Relaxed crystal structures

Nb3TeI4Cl3 (P3m1), relaxed in r2SCAN+rVV10:
{"group": "P3m1", "cell": {"a": 7.464, "c": 6.694}, "sites": [["Nb", "3d", 0.1306, 0.8694, 0], ["Te", "1a", 0, 0, 0.3153], ["I", "1b", "1/3", "2/3", 0.764], ["I", "3d", 0.5025, 0.4975, 0.2299], ["Cl", "3d", 0.8428, 0.1572, 0.7696]]}

InNbTe2 (P-6m2), relaxed in r2SCAN:
{"group": "P-6m2", "cell": {"a": 3.66, "c": 10.086}, "sites": [["In", "1a", 0, 0, 0], ["Nb", "1d", "1/3", "2/3", 0.5], ["Te", "2g", 0, 0, 0.32]]}

ZrNbTe2I2 (Imm2), relaxed in r2SCAN+rVV10:
{"group": "Imm2", "cell": {"a": 7.854, "b": 8.283, "c": 11.417}, "sites": [["Nb", "4c", 0.1875, 0, 0.1], ["Zr", "4d", 0, 0.2192, 0.8939], ["Te", "4c", 0.2694, 0, 0.8632], ["Te", "4d", 0, 0.2756, 0.1335], ["I", "4c", 0.2454, 0, 0.3653], ["I", "4d", 0, 0.2706, 0.6259]]}

NbMoTe3I (P3m1), relaxed in r2SCAN+rVV10:
{"group": "P3m1", "cell": {"a": 3.601, "c": 14.277}, "sites": [["Mo", "1b", "1/3", "2/3", 0.25], ["Te", "1c", "2/3", "1/3", 0.1262], ["Te", "1c", "2/3", "1/3", 0.3746], ["Te", "1b", "1/3", "2/3", 0.6171], ["Nb", "1c", "2/3", "1/3", 0.7462], ["I", "1b", "1/3", "2/3", 0.8798]]}

CsNbTe3 (C2221), relaxed in r2SCAN:
{"group": "C222_1", "cell": {"a": 8.127, "b": 14.233, "c": 6.437}, "sites": [["Cs", "4b", 0, 0.1753, 0.25], ["Nb", "4a", 0.5487, 0, 0], ["Te", "4b", 0, 0.6582, 0.25], ["Te", "8c", 0.2467, 0.4227, 0.2796]]}

KNbTe2 (P21/m), relaxed in r2SCAN:
{"group": "P2_1/m", "cell": {"a": 6.818, "b": 3.934, "c": 8.924, "beta": 106.53}, "sites": [["K", "2e", 0.7146, 0.25, 0.4828], ["Nb", "2e", 0.1812, 0.25, 0.9923], ["Te", "2e", 0.9934, 0.25, 0.2296], ["Te", "2e", 0.524, 0.25, 0.8344]]}

NbMo2Te5I (R3m), relaxed in r2SCAN+rVV10:
{"group": "R3m", "cell": {"a": 3.583, "c": 64.138}, "sites": [["Nb", "3a", 0, 0, 0], ["Te", "3a", 0, 0, 0.6955], ["I", "3a", 0, 0, 0.6368], ["Mo", "3a", 0, 0, 0.7778], ["Te", "3a", 0, 0, 0.4166], ["Te", "3a", 0, 0, 0.4721], ["Mo", "3a", 0, 0, 0.5542], ["Te", "3a", 0, 0, 0.8597], ["Te", "3a", 0, 0, 0.9152]]}
